Relaxed structures: amorphous SiO2/HfO2 with an oxide layer of 75% Be and 25% Zr

Each slab has the added oxide between SiO2 below and HfO2 above. Learned potentials melted, quenched and relaxed it. DFT then relaxed only its middle, for up to 12 steps.

A slab (Be6Hf24O106Si24Zr2), relaxed in r2SCAN:
162
Lattice="10.5 0 0 0 10.5 0 0 0 28" pbc="T T F"
O 7.549 8.555 5.215
O 9.002 6.321 5.397
O 10.416 8.448 5.352
O 5.518 10.246 5.56
O 6.22 2.295 5.747
Si 8.935 7.883 5.757
O 3.552 1.296 5.857
O 8.865 1.651 5.94
O 2.024 6.709 6.009
O 2.268 9.375 5.969
O 0.997 1.225 6.085
Si 5.123 1.172 6.237
O 8.237 4.099 6.207
O 0.493 4.634 6.155
Si 1.264 8.144 6.256
Si 6.49 9.203 6.294
Si 9.44 5.14 6.425
Si 2.34 0.419 6.491
Si 7.66 2.62 6.459
Si 10.136 1.412 6.91
Si 1.809 5.321 6.876
O 5.609 8.139 7.15
O 3.163 4.462 7.178
O 7.305 10.165 7.343
O 8.773 8.165 7.365
O 9.89 0.076 7.789
O 0.75 8.021 7.805
O 5.156 1.197 7.875
O 10.246 2.674 7.939
O 9.471 5.821 7.903
O 2.434 0.303 8.101
O 7.465 2.416 8.063
Si 8.641 9.618 8.067
O 1.423 5.681 8.429
O 5.323 3.706 8.575
Si 4.047 4.688 8.57
O 4.529 6.225 8.581
Si 0.167 6.698 8.601
Si 5.025 7.752 8.626
Si 6.013 2.256 8.772
O 3.753 8.69 9.042
Si 2.891 10.017 9.468
Si 10.347 2.631 9.573
O 8.477 9.644 9.688
O 6.162 7.823 9.794
O 1.371 2.99 9.899
O 3.463 4.378 10.049
O 10.236 6.999 10.103
O 10.059 1.176 10.154
O 6.126 1.732 10.269
O 9.402 3.694 10.313
O 3.733 0.599 10.399
O 7.477 5.37 10.4
O 1.708 9.464 10.424
Be 7.224 6.787 10.636
Si 9.075 0.127 10.9
Si 2.181 3.939 10.907
Si 5.11 0.785 11.21
Si 8.453 4.526 11.325
O 1.41 5.3 11.312
Si 5.794 8.268 11.432
Si 0.243 6.363 11.525
O 5.743 9.852 11.461
O 4.359 7.656 11.734
O 8.019 0.9 11.785
Be 7.058 2.068 11.841
Si 1.034 9.2 11.893
O 10.021 9.729 11.857
O 7.103 7.54 11.96
O 9.464 5.571 12.176
O 2.402 3.164 12.306
O 7.639 3.485 12.314
O 0.922 7.613 12.29
O 5.507 1.689 12.5
Be 3.804 7.003 12.899
O 1.932 9.926 13.016
O 9.916 2.688 13.829
Be 5.363 1.173 13.985
Zr 1.323 3.017 13.987
O 4.15 0.291 14.165
O 3.576 6.538 14.19
Si 2.649 10.361 14.409
Zr 8.119 3.095 14.517
O 6.489 1.667 14.92
O 1.407 4.65 14.933
O 8.182 5.009 14.863
O 7.077 8.051 14.881
O 1.82 1.215 14.978
O 10.199 8.146 15.069
Hf 8.643 6.918 15.206
Be 3.625 6.79 15.607
O 2.441 9.254 15.575
O 8.299 2.501 16.459
Hf 0.958 8.264 16.541
O 2.392 6.652 16.625
O 4.844 6.991 16.59
Hf 6.329 8.435 16.623
O 2.755 3.111 16.75
O 10.309 6.255 16.728
O 5.22 10.188 16.741
O 0.222 3.071 16.836
Hf 1.417 4.801 16.938
O 0.295 10.22 16.929
Hf 6.657 1.299 17.04
Hf 1.392 1.467 17.044
O 7.855 7.142 17.131
O 7.76 9.905 17.147
O 5.772 3.231 17.196
Be 6.457 4.412 17.956
O 2.85 1.169 18.336
Hf 9.217 3.031 18.252
Hf 4.059 3.157 18.293
O 7.949 4.665 18.274
Hf 3.821 6.753 18.338
Hf 9.325 10.237 18.33
Hf 9.2 6.345 18.386
O 2.731 8.508 18.351
Hf 4.057 10.038 18.39
O 2.847 4.925 18.462
O 8.053 1.406 18.65
O 10.169 8.277 18.593
O 5.332 1.313 18.796
O 0.105 1.405 18.79
O 0.052 4.79 18.793
O 5.33 4.985 18.829
O 5.369 8.344 18.787
O 9.398 3.112 20.447
O 9.398 6.605 20.447
O 9.401 10.104 20.447
O 4.146 3.109 20.457
O 4.147 6.606 20.457
O 4.151 10.106 20.455
O 1.425 3.101 20.649
O 1.428 10.101 20.646
O 6.675 10.104 20.648
O 6.672 3.105 20.652
O 1.425 6.601 20.651
O 6.674 6.604 20.653
Hf 0.316 1.35 20.931
Hf 5.563 1.353 20.941
Hf 0.312 4.851 20.934
Hf 5.56 4.855 20.942
Hf 0.315 8.35 20.932
Hf 5.563 8.354 20.941
Hf 2.896 3.1 22.041
Hf 8.15 3.104 22.035
Hf 2.897 6.6 22.041
Hf 8.151 6.602 22.036
Hf 2.898 10.1 22.039
Hf 8.152 10.102 22.033
O 4.193 1.354 22.413
O 9.445 1.356 22.401
O 4.191 4.855 22.416
O 9.444 4.856 22.408
O 4.193 8.353 22.412
O 9.445 8.352 22.403
O 1.751 1.349 22.462
O 7.006 1.353 22.462
O 1.75 4.848 22.464
O 7.003 4.854 22.465
O 1.751 8.352 22.463
O 7.005 8.355 22.463

A slab (Be6Hf24O106Si24Zr2), relaxed in r2SCAN:
162
Lattice="10.5 0 0 0 10.5 0 0 0 28" pbc="T T F"
O 5.884 4.93 5.203
O 6.747 2.186 5.289
O 7.482 9.965 5.355
O 4.007 6.961 5.487
O 6.456 7.503 5.501
O 4.28 2.982 5.652
O 2.08 8.963 5.695
O 2.395 1.121 5.771
O 1.597 6.34 5.825
Si 5.82 3.424 5.859
O 1.711 3.65 5.855
Si 5.43 6.338 5.931
Si 7.099 0.85 6.155
Si 2.645 7.499 6.177
O 8.898 7.745 6.214
Si 7.484 8.54 6.167
Si 2.865 2.581 6.292
O 9.919 5.189 6.274
Si 1.023 4.974 6.466
Si 1.762 10.338 6.526
O 0.201 0.15 6.855
O 5.765 0.5 7.055
Si 9.241 6.435 7.104
O 8.332 1.097 7.175
O 6.34 3.605 7.4
O 5.428 6.012 7.546
O 7.07 8.876 7.715
O 7.943 5.783 7.795
O 2.886 7.628 7.782
O 3.097 2.569 7.891
Si 9.657 0.679 7.986
O 2.472 10.2 7.969
O 1.308 4.886 8.068
Si 6.574 5.019 8.182
O 10.321 6.966 8.225
Si 6.027 9.979 8.306
Si 3.154 8.936 8.703
O 10.076 2.051 8.78
O 4.735 9.194 8.834
Si 0.533 5.788 9.169
O 9.394 10.149 9.226
O 6.49 0.449 9.511
Si 3.143 2.63 9.47
O 4.042 3.913 9.838
O 10.072 4.608 9.764
O 6.431 4.896 9.79
Si 0.053 3.059 9.951
O 3.951 1.335 10.118
O 1.67 2.847 10.055
O 2.558 8.734 10.172
O 1.477 6.362 10.341
Si 5.502 1.115 10.606
Si 5.38 4.09 10.727
O 10.477 8.33 10.725
Si 9.71 9.73 10.776
Si 1.488 7.852 11.036
O 6.003 2.605 11.051
O 9.98 2.68 11.415
O 0.21 0.252 11.544
O 8.376 9.462 11.707
O 5.72 0.167 11.908
O 4.837 4.68 12.122
Si 0.263 1.643 12.39
Be 7.131 10.075 12.519
O 1.861 7.96 12.572
O 1.774 2.149 12.687
Be 8.198 8.233 12.796
Be 4.18 5.846 12.909
O 8.99 7.033 13.052
O 4.36 7.354 13.055
Be 5.799 1.086 13.199
Be 3.107 8.289 13.331
Zr 3.394 3.019 13.432
O 7.323 0.954 13.474
O 8.035 4.575 13.461
O 6.913 8.809 13.517
O 4.529 1.566 13.746
O 9.927 1.471 13.766
O 3.119 5.178 13.826
Si 8.993 5.741 13.989
O 0.047 5.181 14.199
Be 7.268 3.654 14.32
Si 8.534 1.236 14.546
Hf 5.383 8.139 14.619
O 3.559 9.172 14.584
O 5.748 3.76 14.656
Hf 1.675 4.994 15.146
O 2.337 3.112 15.17
O 8.091 2.643 15.305
O 5.523 6.324 15.337
O 8.547 6.139 15.52
O 8.649 0.01 15.568
Si 5.427 4.804 15.81
O 5.093 8.783 16.547
Hf 3.342 9.864 16.615
O 4.14 4.449 16.726
O 4.138 1.296 16.904
O 6.6 4.653 17.022
O 2.004 8.453 16.997
O 1.675 1.033 17.082
O 1.485 4.611 17.073
O 6.721 1.139 17.219
Hf 2.791 2.782 17.29
Hf 7.864 2.837 17.43
Hf 8.181 6.257 17.422
O 7.416 8.145 17.375
Zr 8.14 10.075 17.463
O 9.194 1.52 18.006
O 9.089 4.363 17.991
O 9.979 6.721 18.098
O 9.918 9.598 18.258
O 4.477 6.55 18.583
Hf 0.894 8.159 18.58
Hf 5.595 8.2 18.553
O 4.295 9.841 18.595
Hf 0.494 0.92 18.659
Hf 5.309 1.14 18.659
Hf 0.411 4.869 18.713
Hf 5.272 4.773 18.76
O 4.152 2.968 18.853
O 1.365 2.898 19.006
O 6.752 2.962 19.123
O 6.928 6.256 19.138
O 1.668 6.367 19.242
O 6.832 9.974 19.164
O 1.697 9.918 19.269
O 0.414 1.168 20.81
O 5.665 1.166 20.812
O 0.41 4.656 20.82
O 5.661 4.655 20.814
O 0.412 8.154 20.809
O 5.663 8.156 20.807
O 2.938 1.159 21
O 8.188 1.162 21.008
O 2.935 4.655 21.014
O 8.186 4.659 21.017
O 2.934 8.152 20.998
O 8.186 8.16 21.005
Hf 1.819 2.906 21.3
Hf 7.07 2.909 21.302
Hf 1.818 6.403 21.299
Hf 7.07 6.408 21.296
Hf 1.823 9.906 21.287
Hf 7.073 9.91 21.295
Hf 4.404 1.155 22.391
Hf 9.658 1.159 22.394
Hf 4.406 4.653 22.396
Hf 9.654 4.658 22.403
Hf 4.403 8.153 22.386
Hf 9.655 8.159 22.392
O 0.446 2.905 22.773
O 3.255 2.901 22.826
O 5.694 2.907 22.771
O 8.507 2.908 22.83
O 0.445 6.41 22.77
O 3.256 6.408 22.822
O 5.694 6.407 22.763
O 8.505 6.414 22.825
O 0.446 9.91 22.754
O 3.256 9.903 22.812
O 5.694 9.907 22.758
O 8.507 9.909 22.823

A slab (Be6Hf24O106Si24Zr2), relaxed in r2SCAN:
162
Lattice="10.5 0 0 0 10.5 0 0 0 28" pbc="T T F"
O 0.84 8.941 5.177
O 9.098 7.178 5.419
O 3.725 9.862 5.44
O 5.346 7.885 5.496
O 6.382 10.398 5.631
O 1.665 0.791 5.744
O 8.989 4.465 5.681
O 8.192 1.866 5.836
O 2.261 3.598 5.908
O 4.191 5.452 5.872
O 6.791 5.821 5.897
Si 2.143 9.735 5.881
Si 9.937 8.491 5.956
O 8.937 9.77 6.045
Si 5.168 9.394 6.064
Si 8.383 5.905 6.166
Si 7.77 0.373 6.344
Si 5.375 6.476 6.294
Si 1.586 2.216 6.506
Si 9.028 3.075 6.533
O 0.037 2.566 6.712
Si 2.922 4.879 6.7
O 1.899 6.135 6.939
O 2.336 8.826 7.242
O 10.449 7.977 7.41
Si 1.474 7.513 7.719
O 5.347 9.317 7.692
O 8.534 5.994 7.791
O 7.542 0.557 7.94
O 2.355 1.893 7.892
O 5.153 6.781 7.891
O 8.458 3.424 8.031
O 3.437 4.273 8.131
Si 5.214 8.133 8.807
Si 2.932 2.97 8.946
Si 8.52 4.809 8.901
O 1.652 7.03 9.271
O 9.569 0.343 9.479
Si 7.96 0.699 9.516
O 9.945 4.537 9.633
O 6.579 7.989 9.598
O 3.88 8.523 9.617
O 9.327 8.152 9.778
O 3.877 2.086 9.915
O 1.75 3.494 9.937
O 7.427 2.143 10.027
O 7.833 5.747 10.087
O 1.273 9.572 10.091
Si 7.924 7.375 10.263
Si 10.13 9.527 10.27
O 5.672 4.06 10.593
O 3.611 5.664 10.644
Si 2.265 6.426 10.646
Si 2.785 9.206 10.581
Si 0.488 4.06 10.744
O 7.404 10.235 10.728
Si 6.529 2.867 11.171
O 3.527 10.401 11.337
Si 3.907 1.494 11.422
Be 4.875 5.123 11.354
O 1.028 5.582 11.439
O 2.495 7.861 11.559
O 7.817 7.863 11.799
O 9.7 9.689 11.838
O 10.444 3.171 11.93
O 5.439 1.785 11.952
Si 8.058 9.462 12.052
O 2.877 2.104 12.486
O 7.415 3.22 12.462
O 5.174 5.541 12.788
Be 0.216 6.099 12.842
Be 2.072 7.991 13.046
O 0.754 7.38 13.419
O 9.687 5.241 13.524
O 7.525 9.931 13.46
Hf 9.934 3.231 13.908
O 2.468 9.023 14.036
Si 2.84 2.295 14.13
Zr 6.281 2.774 14.105
O 7.208 6.867 14.101
Si 5.851 5.955 14.156
O 1.342 2.859 14.429
O 8.376 2.044 14.521
O 4.238 3.046 14.511
Be 3.462 9.869 14.8
O 3.119 0.868 14.912
O 6.608 4.605 14.857
O 9.907 10.232 14.908
Hf 0.632 8.814 15.016
Zr 8.503 5.954 15.249
O 4.866 6.7 15.213
Hf 7.976 0.18 15.292
O 6.096 1.118 15.258
O 9.411 4.128 15.736
O 9.912 7.378 15.769
O 4.469 9.495 15.86
Hf 4.491 1.192 16.634
O 7.063 9.169 16.631
Hf 5.412 7.894 16.678
O 7.147 6.408 16.821
O 1.39 8.915 16.895
O 1.806 5.92 17.078
O 2.86 2.289 17.175
Be 9.818 4.108 17.191
O 8.54 0.621 17.343
O 6.039 2.505 17.478
Hf 0.372 7.135 17.607
O 9.61 5.488 17.855
O 9.949 2.829 18.035
Be 5.755 3.913 18.066
O 3.95 7.713 18.089
O 4.183 0.064 18.204
O 4.601 4.828 18.15
Hf 7.861 2.197 18.469
Hf 1.467 2.427 18.473
Hf 7.867 9.449 18.482
Hf 3.046 5.832 18.597
Hf 7.895 6.197 18.635
O 9.201 7.933 18.576
Hf 2.681 9.377 18.568
O 7.092 4.229 18.936
O 6.65 7.814 19.031
O 1.452 0.522 19.105
O 6.918 0.626 19.21
O 1.703 4.256 19.176
O 1.581 7.619 19.174
O 8.02 9.428 20.75
O 2.773 2.429 20.759
O 8.022 2.44 20.75
O 2.775 5.935 20.757
O 8.025 5.926 20.75
O 2.771 9.431 20.758
O 0.248 2.433 20.945
O 5.495 2.433 20.945
O 0.251 5.934 20.95
O 5.498 5.932 20.943
O 0.245 9.433 20.944
O 5.494 9.433 20.946
Hf 1.365 0.683 21.241
Hf 6.611 0.683 21.233
Hf 1.367 4.183 21.241
Hf 6.619 4.182 21.236
Hf 1.367 7.684 21.243
Hf 6.614 7.683 21.233
Hf 4.033 2.431 22.341
Hf 9.28 2.432 22.334
Hf 4.035 5.931 22.339
Hf 9.28 5.93 22.337
Hf 4.03 9.431 22.341
Hf 9.278 9.431 22.334
O 2.739 0.681 22.712
O 7.988 0.684 22.699
O 2.744 4.184 22.711
O 7.991 4.184 22.712
O 2.741 7.684 22.714
O 7.989 7.68 22.702
O 5.181 0.682 22.765
O 10.428 0.682 22.763
O 5.186 4.181 22.763
O 10.433 4.18 22.765
O 5.184 7.681 22.762
O 10.43 7.684 22.766

A slab (Be6Hf24O106Si24Zr2), relaxed in r2SCAN:
162
Lattice="10.5 0 0 0 10.5 0 0 0 28" pbc="T T F"
O 9.739 0.756 5.226
O 1.187 9.284 5.356
O 8.251 6.157 5.638
O 9.006 8.667 5.554
O 8.738 3.546 5.653
Si 10.173 9.781 5.812
O 2.245 6.961 6.013
O 3.973 8.956 5.955
O 6.047 0.08 6.071
Si 9.345 2.083 6.137
O 5.645 2.652 6.163
O 3.972 4.904 6.162
O 6.487 8.022 6.224
Si 2.411 8.58 6.228
Si 8.047 7.609 6.351
Si 8.325 4.835 6.575
Si 5.438 9.182 6.631
O 3.032 2.526 6.681
O 0.265 2.458 6.803
Si 4.377 3.445 6.794
Si 6.451 1.424 6.875
Si 2.793 5.747 6.941
O 8.058 1.578 6.997
Si 1.647 2.975 7.435
O 1.712 4.614 7.413
O 6.914 4.845 7.422
O 10.213 9.863 7.433
O 9.506 5.06 7.687
O 2.159 9.079 7.764
O 8.411 7.379 7.96
O 3.34 6.514 8.254
O 5.422 9.258 8.274
O 5.941 1.275 8.408
O 4.755 3.789 8.355
O 0.404 7.352 8.357
Si 0.667 8.96 8.377
Si 9.608 6.411 8.586
Si 6.05 4.673 8.803
O 1.731 2.239 8.865
Si 5.689 10.46 9.349
O 5.625 6.064 9.41
O 7.216 3.986 9.736
Si 4.089 6.552 9.689
O 0.888 9.398 9.915
O 10.049 1.037 10.017
Si 0.506 2.354 10.036
O 9.886 3.542 10.142
O 9.182 5.978 10.068
O 6.982 10.068 10.23
O 4.584 0.297 10.506
Si 8.591 4.494 10.46
O 4.284 7.893 10.513
O 3.453 5.44 10.747
Si 10.339 10.175 10.853
O 9.178 9.104 11.054
O 1.347 2.396 11.422
Si 7.639 9.274 11.474
Be 5.351 7.807 11.641
O 6.989 7.798 11.616
O 8.033 4.787 11.959
Si 4.335 0.19 12.104
O 0.305 0.14 12.336
Si 4.026 5.493 12.27
O 5.457 6.25 12.328
Be 7.079 6.299 12.3
O 2.789 0.409 12.445
Si 1.449 1.269 12.57
O 4.62 9.134 12.671
O 4.195 3.985 12.832
O 5.075 1.417 12.913
O 7.511 10.071 12.864
O 3.116 6.612 13.113
Be 3.492 8.229 13.287
Be 7.759 4.296 13.433
Si 5.039 2.866 13.7
O 7.603 6.057 13.846
Be 1.761 7.016 13.825
O 6.6 3.289 13.929
O 1.351 1.964 14.012
O 0.524 6.264 14.169
O 2.255 8.518 14.198
O 8.852 3.876 14.555
Zr 7.045 10.083 14.816
O 6.336 8.146 14.851
O 4.284 2.848 15.145
Si 6.677 6.625 15.09
Hf 9.539 5.578 15.168
Be 7.65 2.923 15.257
O 8.151 1.377 15.423
O 5.385 0.228 15.55
O 5.483 5.651 15.516
Zr 2.083 2.458 15.75
Hf 1.967 9.341 16.006
O 7.897 6.402 16.231
O 2.788 0.739 16.379
O 2.664 4.268 16.402
O 8.024 9.468 16.52
O 6.997 3.568 16.664
O 1.05 7.656 16.699
O 0.198 10.004 16.714
Hf 4.737 4.339 16.824
O 0.401 2.26 16.926
O 10.429 5.014 16.864
O 3.651 8.938 17.002
Hf 9.147 0.754 17.059
Hf 4.688 0.498 17.317
Hf 1.833 5.87 17.471
O 3.834 6.086 17.638
O 6.817 0.762 17.889
O 4.8 2.436 17.851
Hf 7.462 6.046 18.194
O 6.02 7.448 18.299
Hf 10.367 3.566 18.407
Hf 7.256 9.142 18.392
O 8.846 2.191 18.475
Hf 6.86 2.741 18.49
Hf 0.29 8.651 18.501
O 8.708 7.545 18.559
Hf 3.936 7.889 18.645
O 5.855 4.687 18.691
O 1.569 4.536 18.934
O 5.203 9.731 18.913
O 1.739 9.872 18.945
O 9.065 10.031 18.908
O 8.743 4.692 18.972
O 1.929 7.249 18.96
O 0.095 3.409 20.585
O 3.62 3.41 20.588
O 7.108 3.407 20.591
O 0.11 8.66 20.584
O 3.63 8.661 20.581
O 7.12 8.658 20.586
O 0.111 0.687 20.777
O 3.616 0.689 20.775
O 7.114 0.689 20.783
O 0.113 5.935 20.784
O 3.618 5.936 20.784
O 7.114 5.938 20.79
Hf 1.863 4.829 21.068
Hf 5.366 4.823 21.077
Hf 8.86 4.822 21.074
Hf 1.864 10.078 21.061
Hf 5.366 10.074 21.065
Hf 8.862 10.073 21.067
Hf 0.107 2.16 22.169
Hf 3.612 2.159 22.169
Hf 7.11 2.16 22.176
Hf 0.116 7.412 22.17
Hf 3.621 7.414 22.169
Hf 7.119 7.414 22.176
O 1.855 3.459 22.535
O 1.871 8.712 22.533
O 5.371 8.71 22.544
O 8.867 8.709 22.546
O 1.861 1.019 22.587
O 5.358 1.014 22.592
O 8.863 1.014 22.594
O 5.36 3.457 22.554
O 8.854 3.457 22.552
O 1.867 6.272 22.593
O 5.365 6.268 22.601
O 8.869 6.267 22.598

A slab (Be6Hf24O106Si24Zr2), relaxed in r2SCAN:
162
Lattice="10.5 0 0 0 10.5 0 0 0 28" pbc="T T F"
O 8.508 2.124 5.348
O 0.157 7.94 5.315
O 2.84 7.321 5.398
O 8 7.351 5.358
O 0.565 1.267 5.502
O 2.162 9.77 5.512
O 5.884 2.443 5.587
O 5.411 6.386 5.563
O 3.276 1.653 5.718
O 7.429 4.682 5.716
O 9.048 9.944 5.713
Si 1.643 8.293 5.895
Si 9.534 1 5.981
Si 7.337 3.072 6.021
Si 6.974 6.236 6.034
Si 9.2 8.319 5.965
Si 1.981 0.748 6.127
Si 3.934 6.487 6.257
Si 4.66 1.943 6.537
O 3.195 5.057 6.482
O 4.979 0.571 7.353
O 1.437 8.235 7.492
O 9.583 1.3 7.584
O 7.467 2.858 7.629
O 4.41 3.12 7.626
O 7.012 6.582 7.635
O 9.196 7.953 7.567
O 4.149 7.168 7.699
O 1.915 0.639 7.773
Si 3.121 4.091 7.77
O 1.792 3.168 7.902
O 7.395 0.229 8.199
Si 8.22 1.629 8.387
Si 5.835 0.018 8.606
Si 8.152 7.243 8.596
Si 1.863 1.843 8.864
Si 1.284 8.596 9.041
O 5.426 9.001 8.954
O 3.057 5.028 9.068
Si 4.218 7.937 9.114
O 0.202 9.812 9.388
O 8.551 5.955 9.534
O 2.829 8.704 9.531
O 8.214 8.454 9.725
O 3.21 2.034 9.808
O 5.668 0.941 9.921
O 8.503 1.907 9.909
O 0.714 1.791 9.993
O 0.338 7.574 9.956
Si 9.724 8.791 10.242
O 4.478 6.824 10.276
Si 3.475 5.57 10.525
Si 8.511 5.538 11.125
Si 3.494 2.777 11.233
O 4.155 4.264 11.225
O 7.946 4.021 11.297
O 2.175 6.052 11.338
Si 8.344 2.481 11.397
Si 5.776 0.859 11.521
Si 0.789 1.898 11.615
O 10.057 5.476 11.702
O 9.569 9.207 11.797
O 2.015 2.979 11.911
O 7.544 6.478 11.947
O 7.135 1.61 12.067
O 4.57 1.874 12.089
O 9.797 2.302 12.125
O 5.569 9.915 12.103
O 1.309 0.619 12.439
Si 0.937 5.941 12.38
O 0.65 7.47 13.045
Be 7.245 7.246 13.196
Si 9.895 8.549 13.23
Be 5.675 9.391 13.522
O 1.449 5.129 13.658
O 5.887 7.845 13.76
O 8.598 7.83 13.863
Hf 2.095 0.397 14.242
O 2.756 9.099 14.309
O 0.035 9.525 14.356
O 3.325 2.069 14.517
O 5.135 4.373 14.482
O 5.92 0.089 14.593
Zr 5.467 2.127 14.596
O 7.335 3.077 14.589
Be 6.738 4.495 14.676
Zr 2.853 4.195 14.871
O 7.218 5.918 15.101
O 3.267 6.397 15.08
Hf 1.635 7.578 15.118
O 8.588 0.754 15.229
Be 10.031 0.25 15.253
Be 8.715 7.06 15.332
Be 8.4 2.317 15.431
Hf 5.297 6.673 15.37
O 10.22 6.452 15.62
O 0.865 0.957 15.706
O 1.229 3.577 16.01
O 5.71 8.382 16.284
Hf 7.142 9.983 16.257
O 8.369 8.288 16.391
O 5.502 2.138 16.503
O 9.02 2.994 16.683
O 3.632 4.2 16.652
O 1.611 8.619 16.708
Hf 10.353 4.869 17.023
Hf 1.491 2.131 17.524
O 4.726 6.451 17.544
O 8.181 0.225 17.749
O 1.552 5.647 17.735
O 5.601 10.336 17.752
O 2.942 0.776 17.879
O 8.963 5.859 18.011
Hf 5.151 8.374 18.226
O 0.28 0.752 18.283
Hf 3.335 5.132 18.288
Hf 8.814 7.727 18.288
Hf 5.071 1.672 18.354
Hf 8.833 1.915 18.402
Hf 1.636 9.65 18.387
O 0.104 3.254 18.676
O 6.903 2.487 18.884
O 3.498 3.12 18.868
O 6.983 8.151 18.931
O 0.027 8.472 18.915
O 3.313 8.539 18.926
O 1.725 4.59 20.542
O 5.222 4.596 20.539
O 8.724 4.591 20.537
O 1.726 9.838 20.541
O 5.223 9.845 20.537
O 8.72 9.841 20.538
O 1.723 2.061 20.733
O 5.223 2.068 20.731
O 8.724 2.064 20.733
O 1.723 7.311 20.735
O 5.223 7.318 20.738
O 8.723 7.314 20.728
Hf 3.472 3.181 21.023
Hf 6.974 3.182 21.02
Hf 10.474 3.178 21.023
Hf 3.472 8.43 21.025
Hf 6.974 8.432 21.021
Hf 10.474 8.427 21.02
Hf 1.722 0.592 22.125
Hf 5.223 0.595 22.121
Hf 8.722 0.593 22.123
Hf 1.722 5.841 22.126
Hf 5.222 5.845 22.126
Hf 8.722 5.844 22.12
O 3.472 1.741 22.549
O 6.972 1.742 22.546
O 3.474 4.549 22.497
O 6.973 4.55 22.494
O 10.473 4.548 22.494
O 6.976 6.992 22.548
O 10.47 6.99 22.549
O 3.474 9.799 22.498
O 6.973 9.8 22.496
O 10.471 9.797 22.491
O 10.473 1.739 22.552
O 3.471 6.991 22.553

A slab (Be6Hf24O106Si24Zr2), relaxed in r2SCAN:
162
Lattice="10.5 0 0 0 10.5 0 0 0 28" pbc="T T F"
O 2.934 7.616 5.044
O 2.021 5.082 5.197
O 2.283 10.496 5.412
O 10.009 3.853 5.563
O 4.697 5.555 5.602
Si 3.159 6.142 5.728
O 1.854 2.555 5.817
O 7.084 4.106 5.818
Si 2.674 8.983 5.926
Si 1.091 3.98 5.996
O 6.705 0.15 6.176
Si 2.622 1.268 6.396
O 4.266 1.364 6.383
Si 8.585 3.684 6.409
O 9.384 10.019 6.372
Si 6.032 5.204 6.492
O 4.204 9.258 6.503
O 6.965 6.523 6.745
Si 5.177 0.056 6.782
O 8.49 2.088 6.753
O 1.292 8.655 6.757
Si 8.154 0.487 6.904
O 9.471 7.399 6.976
Si 10.236 8.835 7.168
O 2.877 6.383 7.315
O 1.141 4.42 7.562
O 8.774 4.814 7.589
Si 8.352 6.4 7.608
O 2.164 1.002 7.955
O 5.543 4.683 7.965
O 5.476 10.496 8.345
Si 2.068 5.465 8.378
O 8.065 0.122 8.482
O 10.206 9.215 8.749
O 8.085 6.733 9.134
Si 2.312 0.005 9.237
O 3.199 4.39 9.203
O 2.641 8.963 9.189
O 1.421 6.56 9.295
Si 4.93 4.154 9.36
O 5.371 2.551 9.492
Si 5.166 0.918 9.66
Si 9.02 10.021 9.653
O 3.566 0.837 9.983
Be 2.027 7.801 9.962
O 1.288 0.364 10.4
O 8.321 8.846 10.529
O 9.224 0.848 10.616
Be 2.52 4.024 10.625
Si 8.486 7.224 10.613
O 5.211 5.054 10.662
O 5.689 0.124 10.971
O 1.298 4.714 11.008
O 9.964 6.79 11.046
O 3.281 3.024 11.516
O 1.941 7.415 11.541
Si 0.831 6.138 11.583
O 7.503 6.46 11.623
Hf 2.493 0.991 11.886
Si 9.815 0.92 12.149
O 5.482 8.13 12.055
Si 5.063 9.669 12.182
Hf 5.752 6.181 12.325
O 3.368 9.606 12.273
O 10.069 9.802 12.305
O 0.765 1.606 12.494
Be 2.613 8.203 12.851
Si 3.849 3.329 13.051
O 0.551 5.727 13.155
O 8.872 1.594 13.306
O 5.22 4.139 13.327
O 3.88 1.75 13.425
O 5.538 10.467 13.507
O 3.556 7.042 13.672
Si 10.308 9.103 13.708
O 2.654 4.128 13.758
O 1.365 8.619 13.939
O 9.217 7.981 14.016
Si 1.186 4.65 14.177
O 6.667 6.056 14.187
O 0.219 3.486 14.646
Si 4.584 0.668 14.712
O 10.29 10.351 14.792
O 3.054 0.076 14.948
Hf 9.387 2 15.194
Si 3.333 6.476 15.159
O 1.737 5.822 15.349
Hf 7.979 7.147 15.333
Zr 6.156 4.317 15.421
O 5.019 2.079 15.62
O 8.03 3.497 15.736
O 4.362 5.346 15.722
O 5.35 10.066 15.814
Be 6.894 10.117 15.822
Hf 1.472 9.839 15.884
Be 0.588 6.738 15.951
O 7.92 0.772 16.07
O 9.632 6.248 16.113
O 7.664 8.831 16.295
O 3.625 7.515 16.38
O 7.112 5.744 16.652
O 1.085 7.956 16.695
O 0.085 0.621 17.047
O 2.706 3.466 17.122
O 10.304 3.443 17.248
Hf 8.903 4.773 17.398
Hf 4.343 9.193 17.466
O 2.57 10.367 17.483
Hf 4.25 2.315 17.559
O 5.433 4.062 17.625
Zr 8.717 10.294 17.734
Hf 4.628 5.999 17.881
O 5.662 7.742 18.107
O 5.264 0.169 18.283
Hf 1.328 3.747 18.552
O 0.092 9.083 18.744
O 0.067 5.665 18.762
O 2.807 5.667 18.759
Hf 1.182 7.433 18.848
Hf 1.062 0.467 18.942
O 8.163 1.271 18.911
O 2.679 1.972 18.988
O 3.175 8.472 19.082
O 7.678 9.325 19.149
O 8.066 4.653 19.214
O 5.265 2.26 19.351
Be 6.655 8.14 19.35
O 0.227 2.179 19.476
O 5.226 5.854 19.884
Hf 6.343 0.544 19.993
Hf 6.276 3.951 20.048
O 7.702 7.211 20.317
O 2.205 0.065 20.584
O 5.732 8.756 20.585
O 10.216 0.04 20.707
O 1.84 3.921 20.709
O 2.059 7.18 20.724
Hf 3.416 1.929 20.846
Hf 9.022 1.786 20.998
O 7.119 2.475 21.021
O 4.465 3.747 20.998
Hf 3.359 5.541 21.023
Hf 9.055 5.608 20.963
O 10.101 7.399 20.961
Hf 3.647 8.965 21.032
O 9.711 3.704 21.203
O 4.643 0.389 21.27
O 7.715 0.202 21.366
Hf 8.718 8.908 21.369
O 7.146 5.121 21.743
Hf 6.273 6.985 21.822
O 4.277 7.132 22.084
Hf 1.023 0.138 22.297
Hf 0.847 3.753 22.403
Hf 0.962 7.291 22.422
O 2.235 1.97 22.509
O 10.231 1.788 22.691
O 2.228 5.396 22.732
O 10.252 5.579 22.743
O 2.316 9.017 22.662
O 7.548 8.112 22.774
O 10.289 9.049 22.847
